Relaxed structures from a DFT study of an adatom of Y on free-standing monolayer h-BN

They can include metastable forms and reference structures, such as a clean host or a free molecule. Learned potentials proposed many of the starting structures, and made any amorphous part.

A slab (B81N81Y, charge +2, net moment 1 μB), relaxed in r2SCAN+rVV10:
163
Lattice="22.4948 0 0 -11.2474 19.4811 0 0 0 16" pbc="T T F"
B -0.002 0.038 6.915
B 5.02 0.01 6.931
B 7.509 0.005 6.904
B 10.001 0.003 6.895
B 12.494 0.003 6.901
B 14.986 0.005 6.925
N 0 1.445 6.947
N 5.003 1.445 6.927
N 7.501 1.445 6.903
N 9.999 1.444 6.897
N 12.497 1.444 6.906
N 14.994 1.444 6.934
B 1.267 2.185 6.932
B 3.768 2.177 6.927
B 6.262 2.172 6.908
B 8.755 2.169 6.897
B 11.248 2.167 6.901
B 13.741 2.168 6.918
N 1.252 3.606 6.922
N 3.752 3.608 6.911
N 6.252 3.609 6.901
N 8.75 3.608 6.897
N 11.248 3.608 6.903
N 13.745 3.608 6.92
N 16.244 3.608 6.945
B 0 4.339 6.922
B 2.51 4.339 6.908
B 5.009 4.336 6.899
B 7.505 4.332 6.896
B 10 4.33 6.899
B 12.495 4.33 6.91
B 14.99 4.332 6.928
B 17.486 4.336 6.947
B 19.985 4.339 6.949
N -2.501 5.771 6.93
N 0 5.769 6.909
N 2.501 5.771 6.898
N 5.001 5.772 6.893
N 7.5 5.772 6.894
N 9.998 5.772 6.902
N 12.497 5.772 6.913
N 14.995 5.772 6.925
N 17.494 5.772 6.933
B -1.252 6.498 6.913
B 1.252 6.498 6.897
B 3.755 6.497 6.89
B 6.254 6.495 6.891
B 8.751 6.492 6.898
B 11.247 6.491 6.909
B 13.744 6.492 6.919
B 16.241 6.494 6.926
B 18.74 6.497 6.926
N -3.751 7.936 6.916
N -1.25 7.935 6.903
N 1.25 7.935 6.891
N 3.75 7.936 6.886
N 6.25 7.936 6.89
N 8.749 7.935 6.902
N 11.247 7.935 6.917
N 13.746 7.935 6.924
N 16.245 7.936 6.923
B -2.501 8.659 6.906
B 0 8.659 6.892
B 2.501 8.659 6.884
B 5.001 8.657 6.885
B 7.5 8.654 6.896
B 9.998 8.651 6.914
B 12.497 8.65 6.926
B 14.995 8.653 6.925
B 17.494 8.657 6.918
N -5 10.1 6.917
N -2.501 10.1 6.902
N 0 10.1 6.888
N 2.5 10.1 6.881
N 5 10.1 6.884
N 7.499 10.099 6.901
N 9.998 10.098 6.928
N 12.497 10.098 6.942
N 14.995 10.099 6.933
B -3.749 10.821 6.908
B -1.25 10.822 6.892
B 1.25 10.822 6.881
B 3.749 10.821 6.879
B 6.248 10.817 6.891
B 8.747 10.811 6.918
B 11.247 10.808 6.948
B 13.747 10.81 6.945
B 16.247 10.816 6.927
N -6.25 12.264 6.933
N -3.751 12.266 6.907
N -1.251 12.266 6.89
N 1.25 12.266 6.88
N 3.751 12.266 6.878
N 6.25 12.265 6.893
N 8.749 12.263 6.932
B -4.996 12.983 6.917
B -2.498 12.986 6.896
B 0 12.987 6.883
B 2.498 12.986 6.877
B 4.996 12.983 6.881
B 7.494 12.975 6.91
N -5.001 14.432 6.917
N -2.501 14.432 6.896
N 0 14.431 6.884
N 2.5 14.431 6.88
N 5.001 14.431 6.883
N 7.5 14.428 6.91
B -6.239 15.147 6.93
B 6.24 15.147 6.895
B 8.736 15.13 6.936
B -3.744 15.152 6.904
B -1.248 15.153 6.889
B 1.248 15.153 6.883
B 3.744 15.151 6.884
N -6.248 16.597 6.932
N -3.749 16.597 6.905
N -1.25 16.596 6.891
N 1.25 16.596 6.889
N 3.749 16.597 6.898
N 6.248 16.597 6.915
N 8.742 16.592 6.924
B -9.966 17.296 6.91
B -7.471 17.321 6.942
B -4.985 17.32 6.916
B -2.493 17.319 6.896
B 0 17.319 6.89
B 2.494 17.319 6.896
B 4.986 17.319 6.916
B 7.473 17.317 6.943
N -4.997 18.762 6.917
N -2.498 18.761 6.898
N 0 18.761 6.895
N 2.499 18.761 6.907
N 4.997 18.762 6.94
B 2.535 0.021 6.984
B 17.476 0.009 6.978
N 2.502 1.443 6.955
N 17.493 1.444 6.985
N 19.993 1.443 7.033
B 16.233 2.172 6.953
B 18.726 2.178 6.992
B 21.229 2.186 6.973
N -1.252 3.607 6.952
N 18.743 3.608 6.966
N 11.247 12.262 6.978
N 13.746 12.262 6.965
B 9.995 12.965 6.968
B 12.499 12.963 6.987
B 15 12.973 6.952
N -7.5 14.429 6.957
N 9.998 14.429 7.003
N 12.496 14.427 7.027
B 11.246 15.109 7.05
B 13.758 15.127 6.976
N -8.746 16.594 6.956
B 9.957 17.293 6.99
N -10.007 18.754 7.037
N -7.496 18.762 6.961
N 7.498 18.76 7.016
B 19.958 0.02 7.063
N 11.252 16.606 7.12
N 10.01 18.757 7.138
Y 11.324 18.067 9.123

A slab (B81N81Y, charge +2, net moment 1 μB), relaxed in r2SCAN+rVV10:
163
Lattice="22.4948 0 0 -11.2474 19.4811 0 0 0 16" pbc="T T F"
B 0.005 0.003 6.842
B 2.537 0.016 7.146
B 5.019 0.008 7.144
B 7.508 0.004 7.127
B 10.001 0.003 7.118
B 12.494 0.003 7.119
B 14.986 0.004 7.127
B 17.476 0.005 7.136
B 19.957 0.008 7.105
N 2.508 1.448 7.142
N 5.005 1.446 7.137
N 7.502 1.445 7.124
N 9.999 1.445 7.119
N 12.497 1.445 7.122
N 14.995 1.445 7.137
B 1.282 2.188 7.148
B 3.778 2.181 7.135
B 6.265 2.173 7.126
B 8.756 2.169 7.119
B 11.248 2.168 7.119
B 13.74 2.169 7.129
N 3.755 3.611 7.137
N 6.253 3.61 7.123
N 8.751 3.609 7.117
N 11.248 3.609 7.12
N 13.746 3.609 7.132
B 2.516 4.342 7.143
B 5.014 4.339 7.126
B 7.508 4.335 7.117
B 10.001 4.332 7.117
B 12.495 4.332 7.124
B 14.988 4.334 7.14
N 2.502 5.771 7.137
N 5.003 5.774 7.123
N 7.502 5.774 7.117
N 9.999 5.773 7.117
N 12.497 5.773 7.124
N 14.995 5.773 7.136
B -1.252 6.5 7.147
B 1.255 6.5 7.137
B 3.758 6.5 7.125
B 6.257 6.498 7.117
B 8.753 6.495 7.116
B 11.248 6.494 7.12
B 13.743 6.495 7.128
B 16.24 6.497 7.139
B 18.738 6.5 7.149
N -3.75 7.935 7.138
N -1.25 7.933 7.135
N 1.251 7.934 7.129
N 3.751 7.936 7.121
N 6.251 7.937 7.117
N 8.75 7.937 7.119
N 11.248 7.936 7.124
N 13.746 7.936 7.128
N 16.245 7.937 7.134
B -2.502 8.66 7.132
B 0.001 8.661 7.127
B 2.503 8.661 7.121
B 5.003 8.659 7.116
B 7.502 8.657 7.117
B 9.999 8.654 7.123
B 12.497 8.654 7.128
B 14.994 8.657 7.13
B 17.493 8.659 7.133
N -5 10.101 7.13
N -2.5 10.1 7.126
N 0 10.099 7.121
N 2.5 10.1 7.117
N 5 10.101 7.116
N 7.5 10.1 7.121
N 9.999 10.099 7.131
N 12.497 10.099 7.136
N 14.996 10.1 7.134
B -3.75 10.822 7.126
B -1.25 10.823 7.121
B 1.25 10.823 7.116
B 3.75 10.822 7.114
B 6.25 10.819 7.117
B 8.748 10.814 7.128
B 11.248 10.813 7.14
B 13.747 10.815 7.139
B 16.246 10.819 7.133
N -6.25 12.265 7.139
N -3.751 12.266 7.126
N -1.25 12.265 7.119
N 1.25 12.265 7.114
N 3.751 12.265 7.112
N 6.25 12.265 7.119
N 8.749 12.263 7.136
B -4.998 12.984 7.133
B -2.499 12.987 7.121
B 0 12.987 7.115
B 2.499 12.986 7.111
B 4.998 12.983 7.112
B 7.496 12.977 7.126
B 14.998 12.978 7.15
N -5.002 14.432 7.137
N -2.501 14.431 7.122
N 0 14.431 7.115
N 2.501 14.431 7.11
N 5.001 14.431 7.11
N 7.5 14.429 7.125
B -6.244 15.146 7.148
B 6.243 15.144 7.111
B 8.742 15.132 7.135
B -3.747 15.151 7.128
B -1.249 15.152 7.117
B 1.249 15.152 7.111
B 3.746 15.15 7.108
N -3.751 16.597 7.13
N -1.25 16.596 7.119
N 1.25 16.596 7.113
N 3.751 16.596 7.11
N 6.251 16.596 7.107
N 8.749 16.594 7.116
B -4.99 17.318 7.138
B -2.496 17.318 7.123
B 0 17.318 7.115
B 2.495 17.318 7.113
B 4.99 17.316 7.111
B 7.483 17.308 7.102
B 9.985 17.28 7.104
N -4.998 18.763 7.138
N -2.499 18.762 7.123
N 0 18.761 7.118
N 2.499 18.761 7.12
N 4.998 18.762 7.126
N 7.498 18.76 7.117
N 10.01 18.767 7.068
N 0.001 1.423 7.164
N 17.493 1.445 7.166
N 19.995 1.442 7.193
B 16.231 2.172 7.153
B 18.718 2.18 7.185
B 21.221 2.191 7.153
N -1.25 3.604 7.177
N 1.253 3.604 7.164
N 16.244 3.609 7.156
N 18.743 3.608 7.185
B 0.003 4.343 7.159
B 17.482 4.338 7.164
B 19.982 4.342 7.173
N -2.501 5.77 7.16
N 0.001 5.767 7.151
N 17.494 5.773 7.153
N 11.248 12.263 7.156
N 13.746 12.264 7.153
B 9.996 12.97 7.152
B 12.498 12.97 7.164
N -7.501 14.43 7.16
N 9.998 14.427 7.166
N 12.496 14.428 7.186
B 11.247 15.12 7.185
B 13.752 15.133 7.173
N -8.751 16.597 7.175
N -6.252 16.598 7.151
N 11.246 16.595 7.192
B -7.484 17.312 7.158
B 12.508 17.283 7.151
N -10.014 18.77 7.16
N -7.5 18.764 7.163
Y 11.117 19.401 9.158

A slab (B81N81Y, net moment 3 μB), relaxed in r2SCAN+rVV10:
163
Lattice="22.4948 0 0 -11.2474 19.4811 0 0 0 16" pbc="T T F"
B 0 0.025 6.936
B 2.509 0.005 6.91
B 5.002 0 6.881
B 7.5 0 6.881
B 9.998 0 6.886
B 12.497 0 6.889
B 14.995 0 6.89
B 17.493 0 6.895
B 19.986 0.005 6.923
N 2.501 1.446 6.887
N 5 1.444 6.887
N 7.499 1.443 6.888
N 9.998 1.443 6.893
N 12.497 1.443 6.896
N 14.996 1.443 6.897
N 17.495 1.444 6.9
N 19.995 1.446 6.9
N 0 1.464 6.868
B -1.251 2.175 6.876
B 1.251 2.175 6.87
B 3.751 2.167 6.883
B 6.25 2.165 6.888
B 8.749 2.165 6.893
B 11.248 2.165 6.897
B 13.746 2.165 6.898
B 16.245 2.165 6.898
B 18.744 2.167 6.895
N -1.251 3.615 6.866
N 1.252 3.615 6.861
N 3.75 3.61 6.875
N 6.249 3.608 6.888
N 8.749 3.608 6.896
N 11.248 3.608 6.9
N 13.747 3.608 6.9
N 16.246 3.608 6.897
N 18.745 3.61 6.885
B -2.501 4.334 6.875
B 0 4.335 6.862
B 2.502 4.334 6.868
B 5 4.33 6.881
B 7.499 4.329 6.892
B 9.998 4.329 6.899
B 12.497 4.329 6.901
B 14.996 4.329 6.898
B 17.495 4.33 6.889
N -2.5 5.775 6.872
N 0 5.776 6.862
N 2.501 5.775 6.867
N 5 5.773 6.879
N 7.499 5.772 6.891
N 9.998 5.772 6.899
N 12.497 5.772 6.9
N 14.996 5.772 6.896
N 17.495 5.773 6.885
B -3.75 6.495 6.878
B -1.25 6.496 6.867
B 1.25 6.496 6.864
B 3.75 6.495 6.872
B 6.249 6.494 6.884
B 8.748 6.493 6.894
B 11.248 6.493 6.899
B 13.747 6.493 6.897
B 16.246 6.494 6.89
N -3.749 7.938 6.876
N -1.25 7.938 6.868
N 1.25 7.938 6.866
N 3.75 7.938 6.872
N 6.249 7.937 6.882
N 8.748 7.936 6.892
N 11.248 7.936 6.897
N 13.747 7.936 6.895
N 16.246 7.937 6.886
B -4.999 8.658 6.88
B -2.499 8.659 6.872
B 0 8.659 6.867
B 2.5 8.659 6.869
B 4.999 8.658 6.875
B 7.499 8.657 6.885
B 9.998 8.657 6.894
B 12.497 8.657 6.895
B 14.997 8.657 6.889
N -4.998 10.1 6.876
N -2.499 10.101 6.871
N 0 10.102 6.868
N 2.499 10.101 6.869
N 4.998 10.1 6.872
N 7.498 10.1 6.881
N 9.998 10.1 6.891
N 12.497 10.1 6.892
N 14.997 10.1 6.884
B -6.247 10.821 6.877
B -3.748 10.822 6.872
B -1.249 10.823 6.869
B 1.25 10.823 6.868
B 3.749 10.822 6.869
B 6.248 10.821 6.874
B 8.748 10.821 6.883
B 11.248 10.821 6.892
B 13.747 10.821 6.885
N -6.246 12.263 6.869
N -3.747 12.265 6.867
N -1.249 12.265 6.869
N 1.249 12.265 6.868
N 3.748 12.265 6.866
N 6.246 12.263 6.868
N 8.747 12.264 6.878
N 11.248 12.264 6.891
N 13.748 12.264 6.879
B -7.495 12.983 6.869
B -4.997 12.985 6.865
B -2.498 12.987 6.867
B 0 12.987 6.869
B 2.499 12.987 6.867
B 4.997 12.985 6.864
B 7.496 12.983 6.869
B 9.997 12.985 6.886
B 12.498 12.984 6.886
N -7.492 14.425 6.858
N -4.995 14.428 6.859
N -2.498 14.43 6.866
N 0 14.43 6.87
N 2.498 14.43 6.867
N 4.995 14.428 6.862
N 7.493 14.425 6.862
N 9.995 14.428 6.89
N 12.5 14.428 6.887
B -8.739 15.146 6.865
B -6.244 15.149 6.856
B 6.244 15.149 6.861
B 8.74 15.146 6.871
B 11.248 15.141 6.912
B -3.746 15.151 6.863
B -1.249 15.152 6.87
B 1.249 15.152 6.871
B 3.747 15.151 6.867
N -8.729 16.584 6.857
N -6.241 16.592 6.856
N -3.746 16.594 6.866
N -1.249 16.595 6.874
N 1.249 16.595 6.876
N 3.746 16.594 6.872
N 6.241 16.592 6.866
N 8.73 16.584 6.867
N 11.248 16.593 6.928
B -9.976 17.304 6.927
B -7.488 17.312 6.863
B -4.994 17.316 6.865
B -2.497 17.317 6.873
B 0 17.317 6.878
B 2.498 17.317 6.878
B 4.994 17.316 6.875
B 7.489 17.312 6.876
B 9.976 17.303 6.936
N -9.996 18.76 6.929
N -7.495 18.759 6.884
N -4.996 18.759 6.873
N -2.498 18.76 6.88
N 0 18.76 6.885
N 2.498 18.76 6.886
N 4.997 18.759 6.886
N 7.495 18.759 6.899
N 9.997 18.76 6.938
Y 11.258 18.03 9.144

A slab (B81N81Y, net moment 1 μB), relaxed in r2SCAN+rVV10:
163
Lattice="22.4948 0 0 -11.2474 19.4811 0 0 0 16" pbc="T T F"
B 5 0 6.83
B 7.498 0 6.82
B 9.997 0 6.818
B 12.495 0 6.818
B 14.994 0 6.82
B 17.491 0.001 6.832
N 2.498 1.443 6.837
N 4.998 1.442 6.832
N 7.497 1.443 6.824
N 9.996 1.443 6.821
N 12.496 1.443 6.822
N 14.995 1.443 6.828
N 17.494 1.443 6.842
N -0.002 1.459 6.814
B -1.252 2.172 6.83
B 1.249 2.173 6.82
B 3.749 2.165 6.83
B 6.248 2.164 6.827
B 8.747 2.164 6.824
B 11.246 2.164 6.823
B 13.745 2.164 6.827
B 16.244 2.165 6.835
B 18.743 2.166 6.845
N -1.252 3.612 6.816
N 1.25 3.612 6.808
N 3.748 3.608 6.819
N 6.248 3.607 6.824
N 8.747 3.607 6.824
N 11.246 3.607 6.826
N 13.745 3.607 6.829
N 16.244 3.607 6.834
N 18.744 3.608 6.832
B -2.502 4.332 6.823
B -0.001 4.332 6.81
B 2.5 4.332 6.813
B 4.998 4.329 6.82
B 7.497 4.329 6.823
B 9.996 4.329 6.825
B 12.496 4.329 6.828
B 14.995 4.329 6.831
B 17.494 4.329 6.831
N -2.501 5.774 6.818
N -0.001 5.774 6.808
N 2.499 5.774 6.81
N 4.998 5.772 6.816
N 7.497 5.771 6.821
N 9.996 5.771 6.825
N 12.496 5.771 6.828
N 14.995 5.772 6.829
N 17.494 5.772 6.826
B -3.751 6.494 6.821
B -1.251 6.495 6.812
B 1.249 6.495 6.808
B 3.749 6.494 6.812
B 6.248 6.493 6.817
B 8.747 6.493 6.823
B 11.246 6.493 6.827
B 13.745 6.493 6.829
B 16.245 6.493 6.827
N -3.751 7.937 6.818
N -1.251 7.938 6.81
N 1.249 7.938 6.807
N 3.748 7.937 6.809
N 6.248 7.936 6.814
N 8.747 7.936 6.822
N 11.246 7.936 6.828
N 13.746 7.936 6.828
N 16.245 7.936 6.824
B -5 8.658 6.82
B -2.501 8.658 6.813
B -0.001 8.659 6.808
B 2.499 8.658 6.807
B 4.998 8.658 6.81
B 7.497 8.657 6.817
B 9.997 8.657 6.826
B 12.496 8.657 6.83
B 14.995 8.657 6.826
N -5 10.1 6.818
N -2.5 10.101 6.812
N -0.001 10.101 6.807
N 2.499 10.101 6.805
N 4.998 10.101 6.807
N 7.497 10.1 6.814
N 9.997 10.1 6.826
N 12.496 10.1 6.832
N 14.995 10.1 6.825
B -6.249 10.821 6.821
B -3.75 10.822 6.814
B -1.251 10.823 6.808
B 1.249 10.823 6.805
B 3.748 10.822 6.804
B 6.247 10.821 6.808
B 8.747 10.821 6.819
B 11.246 10.821 6.833
B 13.746 10.821 6.83
N -6.249 12.264 6.818
N -3.749 12.265 6.811
N -1.25 12.265 6.807
N 1.249 12.266 6.803
N 3.748 12.265 6.8
N 6.247 12.264 6.802
N 8.747 12.264 6.814
N 11.246 12.264 6.839
N 13.746 12.264 6.831
B -7.498 12.984 6.823
B -4.999 12.986 6.813
B -2.5 12.987 6.809
B -0.001 12.987 6.805
B 2.498 12.987 6.801
B 4.997 12.986 6.798
B 7.496 12.984 6.803
B 9.996 12.983 6.829
B 12.497 12.984 6.841
N -7.496 14.427 6.816
N -4.998 14.429 6.809
N -2.499 14.43 6.808
N -0.001 14.43 6.806
N 2.498 14.43 6.8
N 4.997 14.43 6.792
N 7.496 14.428 6.791
N 9.996 14.428 6.83
B -8.743 15.146 6.827
B -6.247 15.15 6.811
B 8.744 15.145 6.797
B -3.749 15.151 6.809
B -1.25 15.151 6.808
B 1.249 15.152 6.804
B 3.747 15.151 6.798
B 6.246 15.15 6.79
N -8.737 16.587 6.809
N -6.245 16.593 6.81
N -3.748 16.594 6.811
N -1.25 16.594 6.81
N 1.248 16.595 6.807
N 3.747 16.595 6.803
N 6.245 16.594 6.792
N 8.74 16.59 6.771
B -7.492 17.313 6.818
B -4.997 17.316 6.814
B -2.499 17.316 6.813
B -0.001 17.316 6.811
B 2.497 17.316 6.809
B 4.995 17.317 6.805
B 7.49 17.316 6.798
B 9.979 17.306 6.83
N -7.499 18.758 6.836
N -4.999 18.759 6.819
N -2.5 18.759 6.816
N -0.001 18.759 6.815
N 2.498 18.759 6.815
N 4.996 18.759 6.816
N 7.495 18.759 6.834
B 0.003 0.023 6.894
B 2.509 0.005 6.869
B 19.984 0.004 6.878
N 19.994 1.443 6.856
N 12.496 14.429 6.85
B 11.246 15.141 6.871
N 11.243 16.597 6.899
B -9.977 17.308 6.874
N -10.002 18.755 6.886
N 9.996 18.753 6.906
Y 11.332 18.15 9.229

A slab (B81N81Y, net moment 3 μB), relaxed in r2SCAN+rVV10:
163
Lattice="22.4948 0 0 -11.2474 19.4811 0 0 0 16" pbc="T T F"
B 9.991 0.004 6.847
B 12.49 0.004 6.841
B 14.988 0.004 6.848
N 12.49 1.447 6.846
B 11.24 2.169 6.849
B 13.739 2.169 6.848
N -1.258 3.619 6.849
N 13.739 3.612 6.849
B -0.007 4.338 6.843
B 14.989 4.333 6.848
B 17.488 4.334 6.847
B 19.986 4.337 6.845
N -2.507 5.779 6.832
N -0.007 5.78 6.83
N 2.493 5.779 6.838
N 4.992 5.777 6.847
N 14.989 5.776 6.846
N 17.488 5.777 6.839
B -1.257 6.5 6.827
B 1.243 6.5 6.829
B 3.743 6.499 6.838
B 6.242 6.498 6.847
B 13.74 6.498 6.849
B 16.239 6.498 6.841
B 18.738 6.499 6.833
N -3.757 7.942 6.828
N -1.257 7.942 6.82
N 1.243 7.942 6.821
N 3.742 7.942 6.83
N 6.242 7.941 6.842
N 16.239 7.941 6.84
B -2.507 8.663 6.823
B -0.007 8.663 6.818
B 2.493 8.663 6.823
B 4.992 8.662 6.834
B 7.491 8.662 6.847
B 14.989 8.662 6.847
B 17.489 8.662 6.834
N -5.005 10.105 6.835
N -2.506 10.106 6.822
N -0.007 10.106 6.816
N 2.492 10.105 6.819
N 4.991 10.105 6.83
N 7.491 10.104 6.847
B -3.756 10.826 6.829
B -1.257 10.827 6.819
B 1.243 10.827 6.816
B 3.742 10.826 6.823
B 6.241 10.825 6.838
B 16.24 10.825 6.844
N -6.253 12.267 6.848
N -3.755 12.269 6.831
N -1.256 12.27 6.82
N 1.242 12.27 6.816
N 3.741 12.269 6.822
N 6.239 12.267 6.838
B -5.004 12.99 6.841
B -2.506 12.991 6.827
B -0.007 12.991 6.819
B 2.491 12.991 6.819
B 4.99 12.99 6.829
N -5.002 14.432 6.845
N -2.505 14.434 6.831
N -0.007 14.434 6.822
N 2.491 14.434 6.821
N 4.988 14.432 6.83
B -3.754 15.155 6.841
B -1.256 15.156 6.829
B 1.242 15.156 6.823
B 3.74 15.155 6.827
B 6.237 15.153 6.843
N -3.753 16.598 6.848
N -1.256 16.599 6.835
N 1.242 16.599 6.829
N 3.739 16.598 6.833
N 6.234 16.597 6.85
B -2.505 17.321 6.845
B -0.007 17.321 6.834
B 2.49 17.321 6.833
B 4.987 17.32 6.845
N -0.007 18.764 6.84
N 2.491 18.764 6.839
B 2.502 0.009 6.942
B 4.995 0.004 6.891
B 7.493 0.004 6.863
B 17.486 0.004 6.874
B 19.979 0.009 6.93
N 4.993 1.448 6.888
N 7.492 1.447 6.865
N 9.991 1.447 6.851
N 14.989 1.447 6.851
N 17.488 1.448 6.872
N -0.007 1.468 6.885
N 2.493 1.45 6.907
N 19.987 1.45 6.896
B -1.258 2.179 6.876
B 1.244 2.179 6.881
B 3.744 2.171 6.887
B 6.243 2.169 6.873
B 8.741 2.169 6.858
B 16.238 2.169 6.858
B 18.737 2.171 6.873
N 1.244 3.619 6.854
N 3.743 3.614 6.865
N 6.242 3.612 6.864
N 8.741 3.612 6.857
N 11.24 3.612 6.851
N 16.239 3.612 6.851
N 18.738 3.614 6.853
B 2.494 4.337 6.852
B 4.993 4.334 6.858
B 7.492 4.333 6.858
B 9.991 4.333 6.854
B 12.49 4.333 6.85
N 7.492 5.776 6.853
N 9.991 5.776 6.854
N 12.49 5.776 6.851
B 8.741 6.498 6.853
B 11.24 6.497 6.854
N 8.741 7.94 6.853
N 11.24 7.94 6.857
N 13.74 7.94 6.851
B 9.991 8.662 6.858
B 12.49 8.662 6.858
N 9.991 10.104 6.864
N 12.49 10.104 6.865
N 14.99 10.104 6.851
B 8.741 10.825 6.859
B 11.24 10.826 6.873
B 13.74 10.825 6.863
N 8.74 12.268 6.865
N 11.24 12.269 6.888
N 13.741 12.268 6.872
B 7.488 12.988 6.852
B 9.99 12.989 6.887
B 12.491 12.989 6.891
B 14.992 12.988 6.863
N -7.5 14.429 6.867
N 7.486 14.429 6.854
N 9.988 14.432 6.907
N 12.492 14.432 6.912
B -8.747 15.15 6.892
B 8.733 15.15 6.881
B 11.24 15.145 6.942
B -6.251 15.153 6.859
N -8.737 16.588 6.898
N -6.248 16.597 6.867
N 8.723 16.588 6.886
B -7.496 17.316 6.891
B -5.001 17.32 6.863
B 7.482 17.316 6.876
N -7.502 18.763 6.912
N -5.004 18.764 6.871
N -2.505 18.764 6.851
N 4.99 18.764 6.854
N 7.488 18.763 6.896
B -0.007 0.03 6.968
N 11.24 16.597 6.973
B -9.983 17.308 6.975
B 9.968 17.308 6.969
N -10.004 18.765 6.973
N 9.989 18.764 6.966
Y 11.234 18.046 9.184

A slab (B81N81Y, charge +1, net moment 2 μB), relaxed in r2SCAN+rVV10:
163
Lattice="22.4948 0 0 -11.2474 19.4811 0 0 0 16" pbc="T T F"
N -2.5 5.772 6.848
N 0 5.771 6.844
B -3.751 6.495 6.846
B -1.251 6.496 6.838
B 1.251 6.496 6.847
N -3.75 7.936 6.832
N -1.25 7.936 6.827
N 1.25 7.936 6.838
N 16.246 7.936 6.847
B -5 8.657 6.832
B -2.5 8.659 6.822
B 0 8.659 6.827
B 2.5 8.658 6.844
N -5 10.101 6.82
N -2.5 10.101 6.812
N 0 10.101 6.819
N 2.5 10.101 6.838
N 14.996 10.1 6.842
B -6.248 10.819 6.824
B -3.749 10.822 6.809
B -1.25 10.823 6.811
B 1.25 10.823 6.825
B 3.749 10.822 6.847
N -6.25 12.265 6.814
N -3.75 12.266 6.801
N -1.25 12.266 6.806
N 1.25 12.266 6.823
N 3.75 12.265 6.844
N 13.746 12.264 6.849
B -4.998 12.985 6.802
B -2.499 12.987 6.802
B 0 12.987 6.814
B 2.499 12.987 6.833
B 14.999 12.98 6.826
N -7.499 14.429 6.817
N -5 14.431 6.8
N -2.5 14.431 6.805
N 0 14.431 6.819
N 2.5 14.431 6.838
B -6.244 15.149 6.807
B 13.753 15.138 6.834
B -3.747 15.152 6.806
B -1.249 15.152 6.816
B 1.249 15.152 6.833
N -8.745 16.594 6.814
N -6.248 16.596 6.821
N -3.749 16.596 6.821
N -1.25 16.596 6.829
N 1.25 16.596 6.844
B -9.974 17.301 6.847
B -7.483 17.319 6.839
B -4.991 17.319 6.832
B -2.496 17.318 6.833
B 0 17.318 6.843
B -0.006 0.029 6.909
B 5.011 0.005 6.883
B 7.504 0.003 6.863
B 10 0.002 6.863
B 12.496 0.001 6.871
B 14.992 0.002 6.884
B 17.487 0.004 6.907
B 19.976 0.012 6.945
N 2.501 1.442 6.925
N 5.001 1.444 6.901
N 7.5 1.444 6.882
N 9.999 1.444 6.878
N 12.497 1.443 6.882
N 14.996 1.443 6.892
N 17.495 1.443 6.907
N 19.996 1.443 6.914
N 0.001 1.451 6.864
B -1.256 2.177 6.875
B 1.257 2.177 6.884
B 3.759 2.171 6.905
B 6.256 2.168 6.892
B 8.752 2.167 6.883
B 11.248 2.166 6.883
B 13.744 2.166 6.887
B 16.241 2.168 6.895
B 18.737 2.171 6.899
N -1.251 3.609 6.861
N 1.252 3.608 6.869
N 3.751 3.607 6.89
N 6.25 3.608 6.894
N 8.749 3.608 6.892
N 11.248 3.608 6.89
N 13.747 3.608 6.888
N 16.246 3.608 6.886
N 18.745 3.607 6.878
B -2.504 4.334 6.862
B 0 4.335 6.854
B 2.505 4.334 6.874
B 5.004 4.332 6.888
B 7.502 4.331 6.892
B 9.999 4.33 6.891
B 12.497 4.329 6.888
B 14.994 4.33 6.883
B 17.492 4.332 6.874
N 2.501 5.772 6.863
N 5 5.772 6.881
N 7.5 5.772 6.891
N 9.999 5.772 6.893
N 12.497 5.772 6.886
N 14.996 5.772 6.874
N 17.495 5.772 6.86
B 3.752 6.495 6.867
B 6.251 6.494 6.883
B 8.75 6.493 6.891
B 11.248 6.492 6.888
B 13.746 6.492 6.876
B 16.244 6.494 6.86
N 3.75 7.936 6.859
N 6.25 7.936 6.879
N 8.749 7.936 6.89
N 11.248 7.936 6.886
N 13.747 7.936 6.868
B 5 8.657 6.866
B 7.499 8.656 6.883
B 9.998 8.654 6.889
B 12.497 8.654 6.876
B 14.996 8.655 6.852
N 5 10.1 6.861
N 7.499 10.1 6.882
N 9.998 10.1 6.891
N 12.497 10.1 6.874
B 6.248 10.819 6.87
B 8.748 10.817 6.888
B 11.248 10.815 6.887
B 13.747 10.816 6.854
N 6.249 12.264 6.869
N 8.749 12.264 6.893
N 11.248 12.264 6.896
B 4.997 12.985 6.856
B 7.496 12.98 6.881
B 9.997 12.976 6.905
B 12.498 12.975 6.876
N 4.999 14.43 6.857
N 7.498 14.428 6.88
N 9.999 14.43 6.927
N 12.497 14.429 6.886
B 6.243 15.148 6.868
B 8.74 15.14 6.894
B 11.249 15.127 6.942
B 3.746 15.151 6.851
N 3.749 16.595 6.862
N 6.246 16.595 6.877
N 8.74 16.589 6.883
B 2.497 17.317 6.859
B 4.992 17.317 6.876
B 7.485 17.314 6.891
B 9.97 17.305 6.932
N -7.497 18.76 6.895
N -4.998 18.761 6.858
N -2.499 18.76 6.852
N 0 18.76 6.859
N 2.499 18.76 6.872
N 4.999 18.76 6.89
N 7.499 18.759 6.926
B 2.522 0.011 6.95
N 11.253 16.603 6.996
N -10.003 18.751 7.01
N 10.006 18.756 6.986
Y 11.315 18.006 9.2
